Relaxed structures: Fdd2 Au2O3(100) on P63/mmc WSe2(0001)

3 cells of Au2O3(100) on 8 of WSe2(0001), with [013] along [5-4-10]; the film is strained by +2.6% and −1.0% in the plane and −0.5% along its normal. The learned potential PET-MAD placed the film on the substrate, for up to three pairs of terminations. DFT then relaxed up to 6 Å on each side of the interface, with the rest of the substrate held and the rest of the film rigid, and the same atoms of each slab alone.

The strained slab of Fdd2 Au2O3(100) alone (54 Au and 81 O atoms), relaxed in r2SCAN+rVV10:
135
Lattice="-1.6497 8.5719 0 -8.2483 -2.8573 0 0 0 35.84" pbc="T T F"
Au -6.433 0.267 7.055
Au -1.484 5.029 7.055
Au -4.784 6.934 7.055
O -7.204 -1.571 7.172
O -2.255 3.191 7.172
O -5.554 5.096 7.172
O -2.329 0.171 7.322
O -5.628 2.076 7.322
O -8.928 3.981 7.322
O -4.776 -0.664 7.597
O -8.075 1.241 7.597
O -3.126 6.003 7.597
Au -5.959 -1.992 8.675
Au -1.01 2.77 8.675
Au -4.309 4.675 8.675
Au -3.538 0.581 8.811
Au -6.838 2.486 8.811
Au -1.889 7.248 8.811
O -2.202 1.674 9.832
O -5.502 3.579 9.832
O -8.801 5.484 9.832
O -7.845 -0.079 10.071
O -2.896 4.684 10.071
O -6.196 6.588 10.071
O -4.95 0.839 10.294
O -8.249 2.744 10.294
O -3.3 7.506 10.294
Au -1.221 0.606 11.3
Au -4.52 2.511 11.3
Au -7.819 4.416 11.3
Au -5.322 -0.823 11.451
Au -8.621 1.082 11.451
Au -3.672 5.844 11.451
O -0.78 2.232 12.457
O -4.079 4.137 12.457
O -7.378 6.042 12.457
O -3.728 1.376 12.677
O -7.027 3.28 12.677
O -2.078 8.043 12.677
O -6.298 0.301 12.896
O -1.349 5.063 12.896
O -4.649 6.968 12.896
Au -7.572 -0.913 13.899
Au -2.623 3.849 13.899
Au -5.923 5.754 13.899
Au -1.799 -0.435 14.076
Au -5.099 1.469 14.076
Au -8.398 3.374 14.076
O -0.524 0.776 15.079
O -3.823 2.681 15.079
O -7.122 4.586 15.079
O -6.202 -1.007 15.299
O -1.253 3.755 15.299
O -4.552 5.66 15.299
O -3.251 -0.149 15.519
O -6.55 1.755 15.519
O -1.601 6.518 15.519
Au -2.844 1.562 16.52
Au -6.143 3.467 16.52
Au -9.442 5.372 16.52
Au -6.969 0.134 16.698
Au -2.02 4.896 16.698
Au -5.319 6.801 16.698
O -7.378 -1.577 17.699
O -2.429 3.185 17.699
O -5.729 5.09 17.699
O -2.078 0.423 17.919
O -5.378 2.328 17.919
O -8.677 4.233 17.919
O -4.649 -0.651 18.139
O -7.948 1.254 18.139
O -2.999 6.016 18.139
Au -5.923 -1.866 19.142
Au -0.974 2.896 19.142
Au -4.273 4.801 19.142
Au -3.449 0.517 19.319
Au -6.748 2.422 19.319
Au -1.8 7.184 19.319
O -2.173 1.728 20.321
O -5.473 3.633 20.321
O -8.772 5.538 20.321
O -7.852 -0.054 20.541
O -2.903 4.708 20.541
O -6.202 6.613 20.541
O -4.9 0.803 20.762
O -8.2 2.708 20.762
O -3.251 7.47 20.762
Au -1.194 0.609 21.762
Au -4.493 2.514 21.762
Au -7.793 4.419 21.762
Au -5.319 -0.818 21.941
Au -8.618 1.087 21.941
Au -3.67 5.849 21.941
O -0.78 2.232 22.942
O -4.079 4.137 22.942
O -7.378 6.042 22.942
O -3.728 1.376 23.162
O -7.027 3.28 23.162
O -2.078 8.043 23.162
O -6.298 0.301 23.381
O -1.349 5.063 23.381
O -4.649 6.968 23.381
Au -7.56 -0.91 24.397
Au -2.611 3.852 24.397
Au -5.911 5.757 24.397
Au -1.81 -0.406 24.539
Au -5.109 1.499 24.539
Au -8.409 3.404 24.539
O -0.57 0.803 25.542
O -3.869 2.708 25.542
O -7.169 4.612 25.542
O -6.152 -0.98 25.771
O -1.203 3.782 25.771
O -4.502 5.687 25.771
O -3.227 -0.094 26.021
O -6.526 1.811 26.021
O -1.577 6.573 26.021
Au -2.958 1.605 27.04
Au -6.258 3.51 27.04
Au -9.557 5.415 27.04
Au -6.893 0.228 27.173
Au -1.944 4.99 27.173
Au -5.243 6.895 27.173
O -7.467 -1.461 28.264
O -2.518 3.301 28.264
O -5.817 5.206 28.264
O -2.007 0.738 28.522
O -5.307 2.643 28.522
O -8.606 4.548 28.522
O -4.641 -0.788 28.629
O -7.941 1.117 28.629
O -2.992 5.879 28.629
Au -0.86 2.357 28.837
Au -4.159 4.262 28.837
Au -7.459 6.167 28.837
